Relaxed structures: RhAl5

One point defect at a time was put into RhAl5: Al vacancy (2-fold site); Al vacancy (9-fold site). The perfect cell has 48 atoms. Its lattice was held, and the atoms relaxed.

RhAl5 (I4/mcm), relaxed in r2SCAN:
{"group": "I4/mcm", "cell": {"a": 6.387, "c": 9.667}, "sites": [["Al", "4c", 0, 0, 0], ["Al", "16l", 0.1535, 0.3465, 0.3557], ["Rh", "4a", 0, 0, 0.25]]}

RhAl5 (I4/mcm), relaxed in PBEsol:
{"group": "I4/mcm", "cell": {"a": 6.346, "c": 9.73}, "sites": [["Al", "4c", 0, 0, 0], ["Al", "16l", 0.1533, 0.3467, 0.3562], ["Rh", "4a", 0, 0, 0.25]]}

RhAl5 (I4/mcm), relaxed in r2SCAN+SOC:
{"group": "I4/mcm", "cell": {"a": 6.387, "c": 9.669}, "sites": [["Al", "4c", 0, 0, 0], ["Al", "16l", 0.1534, 0.3466, 0.3557], ["Rh", "4a", 0, 0, 0.25]]}

A neutral Al vacancy (2-fold site) in RhAl5 (I4/mcm), 48-atom cell, relaxed in r2SCAN:
{"group": "I4/m", "cell": {"a": 9.033, "c": 19.334}, "sites": [["Al", "2b", 0, 0, 0.5], ["Al", "4c", 0, 0.5, 0], ["Al", "4d", 0, 0.5, 0.25], ["Al", "4e", 0, 0, 0.2511], ["Al", "16i", 0.089, 0.7608, 0.0708], ["Al", "16i", 0.0971, 0.2497, 0.178], ["Al", "16i", 0.0979, 0.2518, 0.324], ["Al", "16i", 0.099, 0.749, 0.428], ["Rh", "4e", 0, 0, 0.1283], ["Rh", "4e", 0, 0, 0.3757], ["Rh", "8g", 0, 0.5, 0.1249]]}

A neutral Al vacancy (2-fold site) in RhAl5 (I4/mcm), 48-atom cell, relaxed in PBEsol:
{"group": "I4/m", "cell": {"a": 8.975, "c": 19.461}, "sites": [["Al", "2b", 0, 0, 0.5], ["Al", "4c", 0, 0.5, 0], ["Al", "4d", 0, 0.5, 0.25], ["Al", "4e", 0, 0, 0.2516], ["Al", "16i", 0.0874, 0.7619, 0.0701], ["Al", "16i", 0.097, 0.2499, 0.1787], ["Al", "16i", 0.0977, 0.2519, 0.3238], ["Al", "16i", 0.0995, 0.7491, 0.4284], ["Rh", "4e", 0, 0, 0.129], ["Rh", "4e", 0, 0, 0.3759], ["Rh", "8g", 0, 0.5, 0.1248]]}

A neutral Al vacancy (2-fold site) in RhAl5 (I4/mcm), 48-atom cell, relaxed in r2SCAN+SOC:
{"group": "I4/m", "cell": {"a": 9.033, "c": 19.339}, "sites": [["Al", "2b", 0, 0, 0.5], ["Al", "4c", 0, 0.5, 0], ["Al", "4d", 0, 0.5, 0.25], ["Al", "4e", 0, 0, 0.2511], ["Al", "16i", 0.089, 0.7608, 0.0708], ["Al", "16i", 0.0971, 0.2497, 0.178], ["Al", "16i", 0.0979, 0.2518, 0.324], ["Al", "16i", 0.099, 0.749, 0.428], ["Rh", "4e", 0, 0, 0.1284], ["Rh", "4e", 0, 0, 0.3757], ["Rh", "8g", 0, 0.5, 0.1249]]}

A neutral Al vacancy (9-fold site) in RhAl5 (I4/mcm), 48-atom cell, relaxed in r2SCAN:
47
Lattice="6.3871 -6.3871 0 -6.3871 -6.3871 0 6.3871 0 -9.6671" pbc="T T T"
Al 6.378 -12.768 -9.659
Al 3.199 -9.59 -9.659
Al 9.503 -9.58 -9.626
Al 6.388 -6.465 -9.626
Al 4.178 -7.368 -8.252
Al 10.534 -7.401 -8.258
Al 2.213 -5.403 -8.252
Al 8.567 -5.434 -8.258
Al 5.429 -4.152 -8.288
Al 7.395 -2.185 -8.27
Al 5.378 -10.59 -8.244
Rh 3.227 -9.601 -7.243
Rh -0.02 -6.353 -7.243
Rh 6.318 -6.284 -7.23
Rh 3.297 -3.263 -7.23
Al 8.255 -7.713 -6.615
Al 4.124 -11.843 -6.194
Al 5.475 -8.57 -6.231
Al 2.201 -7.38 -6.218
Al 4.16 -5.421 -6.191
Al 1.011 -4.105 -6.231
Al 7.389 -4.136 -6.225
Al 5.445 -2.191 -6.225
Al 3.249 -9.567 -4.824
Al 6.434 -6.369 -4.833
Al 0.014 -6.332 -4.824
Al 3.211 -3.146 -4.833
Al 1 -10.548 -3.464
Al -0.967 -8.58 -3.464
Al 2.251 -0.942 -3.463
Al 5.419 -8.585 -3.426
Al 2.221 -7.36 -3.443
Al -2.211 -5.405 -3.43
Al 4.198 -5.383 -3.396
Al 0.995 -4.162 -3.426
Rh 3.199 -9.567 -2.4
Rh 0.014 -6.381 -2.4
Rh 6.403 -6.371 -2.408
Rh 3.21 -3.177 -2.408
Al 0.923 -8.658 -1.484
Al -0.944 -10.525 -1.355
Al -2.204 -7.371 -1.389
Al 4.178 -7.365 -1.383
Al -4.177 -5.397 -1.389
Al 2.216 -5.403 -1.383
Al -0.985 -4.178 -1.383
Al 1.007 -2.187 -1.393

A neutral Al vacancy (9-fold site) in RhAl5 (I4/mcm), 48-atom cell, relaxed in PBEsol:
47
Lattice="6.346 -6.346 0 -6.346 -6.346 0 6.346 0 -9.7305" pbc="T T T"
Al 6.345 -12.688 -9.725
Al 3.177 -9.52 -9.725
Al 9.41 -9.501 -9.686
Al 6.364 -6.455 -9.686
Al 5.392 -4.127 -8.356
Al 5.343 -10.523 -8.315
Al 10.481 -7.357 -8.321
Al 4.144 -7.315 -8.319
Al 2.204 -5.375 -8.319
Al 8.508 -5.384 -8.321
Al 7.344 -2.175 -8.333
Rh 3.205 -9.539 -7.292
Rh -0.02 -6.314 -7.292
Rh 6.275 -6.246 -7.276
Rh 3.273 -3.244 -7.276
Al 8.219 -7.646 -6.636
Al 5.424 -8.508 -6.271
Al 2.183 -7.336 -6.253
Al 1.011 -4.095 -6.271
Al 7.338 -4.108 -6.251
Al 5.411 -2.181 -6.251
Al 4.091 -11.774 -6.224
Al 4.131 -5.388 -6.217
Al 3.226 -9.504 -4.856
Al 0.015 -6.293 -4.856
Al 6.392 -6.325 -4.863
Al 3.194 -3.127 -4.863
Al 0.999 -10.483 -3.485
Al -0.964 -8.52 -3.485
Al 5.388 -8.531 -3.46
Al 2.21 -7.309 -3.473
Al -2.188 -5.361 -3.456
Al 0.988 -4.131 -3.46
Al 2.236 -0.937 -3.5
Al 4.17 -5.349 -3.431
Rh 3.182 -9.505 -2.416
Rh 0.014 -6.337 -2.416
Rh 6.363 -6.331 -2.425
Rh 3.188 -3.156 -2.425
Al 0.921 -8.598 -1.479
Al -0.95 -10.469 -1.362
Al -2.192 -7.316 -1.394
Al 4.155 -7.319 -1.386
Al -4.143 -5.365 -1.394
Al 2.2 -5.364 -1.386
Al -0.98 -4.153 -1.376
Al 0.999 -2.174 -1.4

A neutral Al vacancy (9-fold site) in RhAl5 (I4/mcm), 48-atom cell, relaxed in r2SCAN+SOC:
47
Lattice="6.387 -6.387 0 -6.387 -6.387 0 6.387 0 -9.6693" pbc="T T T"
Al 6.378 -12.769 -9.661
Al 3.199 -9.59 -9.661
Al 9.507 -9.581 -9.629
Al 6.386 -6.46 -9.629
Al 4.177 -7.368 -8.254
Al 10.533 -7.401 -8.26
Al 2.213 -5.403 -8.254
Al 8.567 -5.434 -8.26
Al 5.43 -4.15 -8.289
Al 7.395 -2.185 -8.273
Al 5.376 -10.591 -8.246
Rh 3.227 -9.601 -7.245
Rh -0.02 -6.354 -7.245
Rh 6.317 -6.284 -7.232
Rh 3.296 -3.263 -7.232
Al 8.255 -7.712 -6.614
Al 4.124 -11.843 -6.195
Al 5.475 -8.57 -6.232
Al 2.201 -7.38 -6.219
Al 4.16 -5.421 -6.191
Al 1.011 -4.106 -6.232
Al 7.389 -4.136 -6.225
Al 5.444 -2.191 -6.225
Al 3.249 -9.566 -4.825
Al 6.434 -6.369 -4.834
Al 0.014 -6.332 -4.825
Al 3.212 -3.147 -4.834
Al 1 -10.547 -3.465
Al -0.967 -8.58 -3.465
Al 2.251 -0.943 -3.465
Al 5.419 -8.585 -3.427
Al 2.221 -7.359 -3.444
Al -2.212 -5.405 -3.431
Al 4.198 -5.383 -3.398
Al 0.996 -4.162 -3.427
Rh 3.199 -9.566 -2.4
Rh 0.014 -6.381 -2.4
Rh 6.403 -6.37 -2.409
Rh 3.21 -3.177 -2.409
Al 0.923 -8.657 -1.482
Al -0.945 -10.525 -1.355
Al -2.204 -7.371 -1.389
Al 4.178 -7.364 -1.383
Al -4.178 -5.397 -1.389
Al 2.216 -5.403 -1.383
Al -0.984 -4.178 -1.383
Al 1.007 -2.186 -1.394
